Relaxed surfaces of Ba3Sr4O7 (R-3m)

Miller indices refer to the conventional cell with roughly a = 3.8 Å, c = 64.3 Å. A slab's termination, or an adsorbate's site, needn't be the most stable one. Unless it was free, the lattice is the bulk crystal's, which may come from another functional.

A (0 1 -1 14) slab (12 Ba, 28 O and 16 Sr atoms), relaxed in r2SCAN+rVV10:
56
Lattice="3.7402 0 0 0 26.3057 0 0 0 23.9474" pbc="T T F"
Ba 1.87 2.042 7.897
Ba 1.87 13.193 7.903
Ba 1.87 20.761 7.878
O 0 0.024 8.06
Sr 1.87 9.352 8.118
O 0 11.192 8.105
O 0 15.128 8.135
Sr 1.87 16.928 8.088
O 0 18.761 8.078
O 0 22.697 8.106
Sr 1.87 24.497 8.057
O 0 3.966 8.172
Sr 1.87 5.753 8.173
O 0 7.547 8.214
O 1.87 16.86 10.545
O 1.87 24.419 10.517
Ba 0 0.124 10.622
O 1.87 2.095 10.57
O 1.87 9.303 10.578
O 1.87 13.283 10.593
Sr 0 15.064 10.625
O 1.87 20.843 10.565
Sr 0 22.623 10.597
Sr 0 3.881 10.669
O 1.87 5.713 10.667
Sr 0 7.525 10.687
Ba 0 11.327 10.675
Ba 0 18.883 10.651
Sr 1.87 2.029 13.261
O 0 3.841 13.281
Sr 1.87 5.673 13.279
Ba 1.87 9.43 13.325
Sr 1.87 13.236 13.35
Ba 1.87 16.976 13.296
Sr 1.87 20.796 13.322
Ba 1.87 24.533 13.273
O 0 0.251 13.369
O 0 7.459 13.377
O 0 11.441 13.43
O 0 15.016 13.383
O 0 19 13.402
O 0 22.576 13.354
O 1.87 2.007 15.733
Sr 0 0.202 15.829
Sr 0 3.801 15.774
O 1.87 5.588 15.776
O 1.87 13.162 15.841
O 1.87 20.731 15.812
O 1.87 24.667 15.842
O 1.87 9.53 15.887
Sr 0 11.363 15.891
O 1.87 17.099 15.869
Sr 0 18.932 15.859
Ba 0 22.667 16.045
Ba 0 7.512 16.051
Ba 0 15.099 16.069

A (0 1 -1 11) slab (24 Ba, 56 O and 32 Sr atoms), relaxed in r2SCAN+rVV10:
112
Lattice="7.4805 0 0 1.8701 24.5877 0 0 0 27.1447" pbc="T T F"
Ba 1.871 23.982 7.558
O 3.525 22.339 8.149
O 7.697 22.339 8.149
Sr 5.611 20.835 8.348
Sr 1.871 20.562 8.485
Ba 1.871 16.984 8.641
Ba 5.611 17.065 8.62
O 3.79 18.897 8.673
O 7.432 18.898 8.673
O 3.726 15.05 9.062
O 7.495 15.05 9.062
Sr 1.871 13.254 9.265
Sr 5.611 13.272 9.257
O 3.741 11.486 9.551
O 7.481 11.486 9.55
Sr 1.871 9.716 9.694
Sr 5.61 9.722 9.694
Ba 1.869 6.02 9.8
Ba 5.612 6.022 9.799
O 3.741 7.95 9.877
O 7.48 7.947 9.878
O 7.481 0.433 9.96
O 3.74 4.036 10.153
O 7.481 4.055 10.174
Sr 1.889 2.233 10.342
Sr 5.592 2.234 10.342
Ba 3.783 23.116 10.6
Ba 7.439 23.116 10.6
O 3.741 0.526 10.68
O 5.611 21.084 10.808
O 1.871 21.01 10.945
Sr 3.756 19.25 11.146
Sr 7.465 19.25 11.146
O 1.87 17.43 11.283
O 5.611 17.447 11.395
Ba 3.739 15.51 11.581
Ba 7.482 15.51 11.581
O 1.871 13.495 11.733
O 5.61 13.494 11.711
Sr 3.741 11.745 12.01
Sr 7.48 11.745 12.01
O 1.868 9.942 12.178
O 5.612 9.944 12.182
Sr 3.741 8.131 12.37
Sr 7.48 8.13 12.369
O 1.881 6.342 12.459
O 5.6 6.341 12.458
Ba 3.741 4.393 12.711
Ba 7.481 4.394 12.716
O 1.831 2.369 12.805
O 5.65 2.369 12.805
Sr 3.74 0.623 13.142
Sr 7.48 0.611 13.225
O 3.704 23.452 13.383
O 7.517 23.452 13.383
Ba 1.87 21.443 13.563
Ba 5.61 21.474 13.582
O 3.776 19.465 13.761
O 7.444 19.465 13.761
Sr 5.61 17.719 13.92
Sr 1.87 17.706 14.002
O 3.78 15.961 14.34
O 7.441 15.961 14.34
Ba 1.87 13.936 14.434
Ba 5.61 13.935 14.429
O 3.73 11.988 14.686
O 7.491 11.988 14.686
Sr 1.87 10.198 14.775
Sr 5.61 10.2 14.775
O 3.742 8.387 14.967
O 7.478 8.385 14.963
Sr 1.869 6.584 15.134
Sr 5.611 6.584 15.135
O 3.74 4.834 15.411
O 7.481 4.836 15.434
Ba 1.871 2.819 15.564
Ba 5.609 2.819 15.564
O 7.48 0.883 15.749
O 3.74 0.899 15.861
Sr 3.724 23.667 15.999
Sr 7.496 23.667 15.999
O 5.61 21.907 16.199
O 1.87 21.833 16.336
O 1.87 17.803 16.464
Ba 3.698 19.801 16.544
Ba 7.522 19.801 16.544
Sr 3.721 16.096 16.803
Sr 7.499 16.095 16.803
O 1.87 14.293 16.992
O 5.61 14.274 16.971
O 5.61 17.896 17.184
O 1.869 10.379 17.268
O 5.61 10.383 17.266
Ba 3.741 12.309 17.345
Ba 7.479 12.307 17.346
Sr 3.74 8.613 17.451
Sr 7.48 8.608 17.451
O 1.87 6.843 17.594
O 5.61 6.843 17.595
Sr 3.74 5.075 17.88
Sr 7.48 5.058 17.888
O 1.884 3.279 18.083
O 5.596 3.279 18.082
Ba 3.74 1.345 18.504
Ba 7.48 1.264 18.525
O 3.691 24.02 18.472
O 7.529 24.019 18.472
Sr 5.61 22.355 18.66
Sr 1.869 22.082 18.796
O 3.955 20.578 18.996
O 7.264 20.577 18.996
Ba 5.61 18.935 19.586

A (0 1 -1 20) slab (30 Ba, 70 O and 40 Sr atoms), relaxed in r2SCAN+rVV10:
140
Lattice="7.4805 0 0 0 30.4927 0 0 0 27.2347" pbc="T T F"
Ba 0.003 8.175 7.799
O 0.015 23.311 8.145
Sr 1.731 24.791 8.342
Sr 5.758 24.78 8.318
O 1.662 9.741 8.408
O 5.82 9.739 8.41
Sr 3.741 11.195 8.594
O 3.749 26.425 8.575
Sr 0.001 11.522 8.735
O 7.477 26.511 8.67
Ba 1.876 28.448 8.817
Ba 5.602 28.443 8.823
O 1.919 13.167 8.981
O 5.561 13.169 8.957
Ba 3.741 15.08 9.09
Ba 0.002 15.17 9.14
O 3.745 30.259 9.386
O 7.476 30.259 9.373
Sr 1.869 1.525 9.64
Sr 5.611 1.528 9.635
O 1.849 16.946 9.747
O 5.632 16.945 9.744
O 0.003 3.304 9.927
O 3.737 3.294 9.916
Sr 0 18.699 10.028
Sr 3.741 18.657 10.033
Ba 1.906 5.283 10.087
Ba 5.575 5.284 10.093
O 0 7.196 10.254
Sr 7.479 22.199 10.26
O 1.905 20.407 10.389
O 5.576 20.411 10.402
Sr 3.741 22.134 10.602
O 3.74 7.077 10.683
O 1.941 24.084 10.701
O 5.526 24.076 10.654
Sr 1.908 8.981 10.784
Sr 5.569 8.976 10.776
O 3.74 10.719 11.048
O 0.004 10.804 11.172
Ba 3.746 26.005 11.171
Ba 7.475 26.018 11.245
O 1.852 27.994 11.438
Ba 1.901 12.76 11.501
Ba 5.583 12.762 11.488
O 5.627 27.984 11.511
O 0.002 14.668 11.781
O 3.74 14.696 11.81
Sr 3.742 29.717 11.825
Sr 7.478 29.722 11.819
O 1.878 1.021 12.05
O 5.601 1.026 12.039
Sr 1.874 16.415 12.186
Sr 5.607 16.422 12.18
Ba 3.742 2.99 12.491
Ba 7.479 2.989 12.486
O 3.747 18.226 12.501
O 7.474 18.234 12.493
O 1.85 4.936 12.728
O 5.63 4.935 12.727
Sr 1.847 19.987 12.799
Sr 5.634 19.999 12.813
O 3.725 21.813 13.014
Sr 0.006 6.71 13.059
Sr 3.732 6.707 13.081
O 0.02 21.823 13.066
O 1.844 8.441 13.347
O 5.634 8.437 13.341
Ba 1.854 23.689 13.435
Ba 5.625 23.691 13.452
Ba 3.756 10.442 13.8
Ba 7.466 10.441 13.782
O 3.766 25.691 13.888
O 7.457 25.694 13.893
O 1.886 12.318 14.22
O 5.59 12.309 14.169
Sr 1.878 27.424 14.154
Sr 5.604 27.421 14.176
Sr 3.763 14.144 14.435
Sr 7.456 14.132 14.422
O 3.761 29.196 14.507
O 7.461 29.197 14.507
Ba 1.868 0.648 14.743
Ba 5.612 0.649 14.749
O 1.864 15.905 14.734
O 5.616 15.897 14.742
Sr 3.736 17.716 15.049
Sr 0.003 17.709 15.055
O 0.009 2.612 15.195
O 3.732 2.618 15.185
Sr 1.868 4.414 15.41
Sr 5.613 4.41 15.415
O 1.87 19.435 15.424
O 5.608 19.463 15.454
O 7.464 6.147 15.724
Ba 0.027 21.37 15.746
Ba 3.709 21.371 15.734
O 3.759 6.137 15.796
Ba 5.616 8.114 15.99
Ba 1.864 8.126 16.064
O 5.606 23.328 16.063
O 1.87 23.412 16.187
O 3.67 10.047 16.534
Sr 0.041 25.155 16.459
Sr 3.703 25.15 16.451
O 0.084 10.056 16.581
Sr 1.87 11.997 16.633
O 1.87 27.055 16.552
O 0.034 13.72 16.832
O 3.706 13.724 16.845
Sr 5.612 11.932 16.975
O 5.611 26.935 16.981
Ba 0.035 28.848 17.142
Ba 3.704 28.848 17.148
Sr 5.611 15.432 17.206
Sr 1.869 15.474 17.202
O 1.873 0.345 17.319
O 5.608 0.335 17.308
O 3.761 17.185 17.487
O 7.459 17.187 17.49
Sr 3.741 2.113 17.595
Sr 7.48 2.111 17.6
O 1.865 3.873 17.848
O 5.615 3.872 17.862
Ba 5.608 18.961 18.095
Ba 1.869 19.052 18.145
O 0.05 20.963 18.277
O 3.692 20.965 18.254
Ba 0.009 5.689 18.412
Ba 3.734 5.683 18.418
Sr 5.61 22.61 18.499
O 5.613 7.62 18.565
Sr 1.869 22.936 18.641
O 1.861 7.707 18.66
O 3.948 24.391 18.827
O 7.271 24.392 18.825
Sr 3.879 9.34 18.893
Sr 7.332 9.352 18.917
O 5.595 10.821 19.089
Ba 5.608 25.957 19.436

A (01-18) slab (24 Ba, 56 O and 32 Sr atoms), relaxed in r2SCAN+rVV10:
112
Lattice="7.4805 0 0 0 23.1971 0 0 0 27.8248" pbc="T T F"
Ba 0 22.613 7.645
O 0 11.081 8.247
O 1.658 21.051 8.414
O 5.822 21.051 8.414
Sr 1.727 9.616 8.56
Sr 5.753 9.616 8.56
Sr 3.74 19.577 8.773
O 3.74 8.077 8.889
Sr 0 19.323 8.94
O 0 7.963 8.987
Ba 1.882 6.077 9.138
Ba 5.599 6.077 9.138
O 1.905 17.698 9.317
O 5.575 17.698 9.317
Ba 3.74 15.864 9.444
Ba 0 15.796 9.47
O 3.74 4.234 9.71
O 0 4.274 9.736
O 0 0.686 9.924
Sr 1.889 2.477 10.127
Sr 5.592 2.477 10.127
O 1.914 13.981 10.178
O 5.567 13.981 10.178
Sr 0 12.225 10.31
Sr 3.74 12.257 10.588
O 3.74 0.847 10.65
Ba 1.908 22.062 10.777
Ba 5.573 22.062 10.777
O 1.926 10.362 10.901
O 5.555 10.362 10.901
O 3.74 20.087 11.196
O 0 20.04 11.347
Sr 0 8.565 11.442
Sr 3.74 8.592 11.381
O 1.875 6.829 11.725
O 5.605 6.829 11.725
Sr 1.887 18.311 11.733
Sr 5.594 18.311 11.733
O 0 16.531 12.081
Ba 0 4.932 12.249
Ba 3.74 4.938 12.243
O 3.74 16.556 12.21
O 1.83 2.935 12.533
O 5.65 2.935 12.533
Ba 1.847 14.667 12.596
Ba 5.634 14.667 12.596
O 0 12.638 13.027
O 3.74 12.633 12.963
Sr 3.74 1.239 13.079
Sr 0 1.245 13.168
Sr 1.848 10.95 13.407
Sr 5.632 10.95 13.407
O 1.835 22.733 13.512
O 5.645 22.733 13.512
O 0 9.183 13.903
O 3.74 9.189 13.922
Ba 0 20.768 13.906
Ba 3.74 20.802 13.919
O 1.905 18.837 14.313
O 5.575 18.837 14.313
Sr 1.892 7.423 14.418
Sr 5.588 7.423 14.418
Sr 0 17.134 14.745
Sr 3.74 17.128 14.656
O 3.74 5.735 14.798
O 0 5.739 14.862
Ba 1.894 3.706 15.228
Ba 5.587 3.706 15.228
O 1.91 15.437 15.291
O 5.57 15.437 15.291
O 0 1.817 15.615
Ba 0 13.435 15.581
Ba 3.74 13.44 15.575
O 3.74 1.842 15.744
Sr 1.853 0.061 16.091
Sr 5.627 0.061 16.091
O 1.865 11.543 16.1
O 5.615 11.543 16.1
Sr 0 9.78 16.444
Sr 3.74 9.808 16.383
O 3.74 21.529 16.478
O 0 21.482 16.629
O 1.815 8.011 16.924
O 5.666 8.011 16.924
Ba 1.833 19.507 17.048
Ba 5.648 19.507 17.048
Sr 0 6.116 17.236
O 0 17.526 17.175
Sr 3.74 6.148 17.515
O 1.827 4.392 17.647
O 5.654 4.392 17.647
Sr 1.851 15.895 17.698
Sr 5.629 15.895 17.698
O 3.74 17.687 17.901
O 0 14.138 18.115
O 3.74 14.098 18.088
Ba 0 2.509 18.381
Ba 3.74 2.577 18.354
O 1.835 0.675 18.508
O 5.645 0.675 18.508
Ba 1.859 12.295 18.686
Ba 5.622 12.295 18.686
O 3.74 10.409 18.838
O 0 10.296 18.936
Sr 3.74 22.247 18.885
Sr 0 21.993 19.052
Sr 2.013 8.756 19.265
Sr 5.467 8.756 19.265
O 2.082 20.519 19.411
O 5.398 20.519 19.411
O 3.74 7.292 19.578
Ba 3.74 18.957 20.179
